Relaxed surfaces of PrNd3 (I4/mmm)

Miller indices refer to the conventional cell with roughly a = 5.2 Å, c = 10.4 Å. A slab's termination, or an adsorbate's site, needn't be the most stable one. Unless it was free, the lattice is the bulk crystal's, which may come from another functional.

A (001) slab (9 Nd and 3 Pr atoms), relaxed in r2SCAN with the first 4 atoms held:
12
Lattice="5.2302 0 0 0 5.2302 0 0 0 28.6554" pbc="T T F"
Nd 0 0 13.018
Pr 2.615 2.615 13.018
Nd 2.615 0 15.637
Nd 0 2.615 15.637
Pr 0 0 7.878
Nd 2.615 2.615 7.911
Nd 2.615 0 10.364
Nd 0 2.615 10.364
Pr 0 0 18.294
Nd 2.615 2.615 18.287
Nd 2.615 0 20.751
Nd 0 2.615 20.751

A (112) slab (15 Nd and 5 Pr atoms), relaxed in r2SCAN:
20
Lattice="6.4121 0 0 0 7.3966 0 0 0 27.6447" pbc="T T F"
Pr 0 0 7.833
Nd 3.208 1.852 7.876
Nd 6.41 3.698 7.878
Nd 3.208 5.545 7.876
Nd 4.281 0 10.754
Nd 1.073 1.849 10.752
Pr 4.275 3.698 10.766
Nd 1.073 5.547 10.752
Pr 2.146 0 13.822
Nd 5.352 1.847 13.822
Nd 2.146 3.698 13.822
Nd 5.352 5.55 13.822
Nd 0.012 0 16.89
Nd 3.219 1.849 16.893
Pr 0.017 3.698 16.879
Nd 3.219 5.547 16.893
Pr 4.292 0 19.812
Nd 1.084 1.852 19.768
Nd 4.294 3.698 19.767
Nd 1.084 5.545 19.768

A (100) slab (18 Nd and 6 Pr atoms), relaxed in r2SCAN:
24
Lattice="5.2302 0 0 0 10.4763 0 0 0 28.6354" pbc="T T F"
Pr 0 0 7.907
Nd 2.615 2.624 7.933
Nd 0 5.238 7.939
Nd 2.615 7.852 7.933
Nd 2.615 0 10.387
Nd 0 2.613 10.39
Pr 2.615 5.238 10.395
Nd 0 7.863 10.39
Pr 0 0 13.044
Nd 2.615 2.615 13.039
Nd 0 5.238 13.038
Nd 2.615 7.861 13.039
Nd 2.615 0 15.598
Nd 0 2.623 15.596
Pr 2.615 5.238 15.591
Nd 0 7.853 15.596
Pr 0 0 18.241
Nd 2.615 2.625 18.245
Nd 0 5.238 18.248
Nd 2.615 7.851 18.245
Nd 2.615 0 20.696
Nd 0 2.614 20.702
Pr 2.615 5.238 20.728
Nd 0 7.863 20.702

A (111) slab (21 Nd and 7 Pr atoms), relaxed in r2SCAN with the first 12 atoms held:
28
Lattice="7.3966 0 0 -3.6983 11.1099 0 0 0 26.8939" pbc="T T F"
Nd 1.849 1.854 11.267
Nd 5.547 1.854 11.267
Pr 0 9.879 12.139
Nd 3.698 9.879 12.139
Nd -1.849 6.794 13.011
Nd 1.849 6.794 13.011
Pr 0 3.708 13.883
Nd 3.698 3.708 13.883
Nd 1.849 0.623 14.755
Nd 5.547 0.623 14.755
Nd 0 8.648 15.627
Pr 3.698 8.648 15.627
Nd 1.849 3.287 8.092
Nd 5.547 3.287 8.092
Pr 0 0.146 8.69
Nd 3.698 0.153 8.729
Nd -1.847 7.993 9.503
Nd 1.847 7.993 9.503
Nd 0 4.969 10.578
Pr 3.698 4.971 10.577
Nd 1.852 5.533 16.315
Nd 5.544 5.533 16.315
Nd 0 2.516 17.387
Pr 3.698 2.529 17.427
Nd -1.853 10.352 18.17
Nd 1.853 10.352 18.17
Pr 0 7.207 18.821
Nd 3.698 7.214 18.799
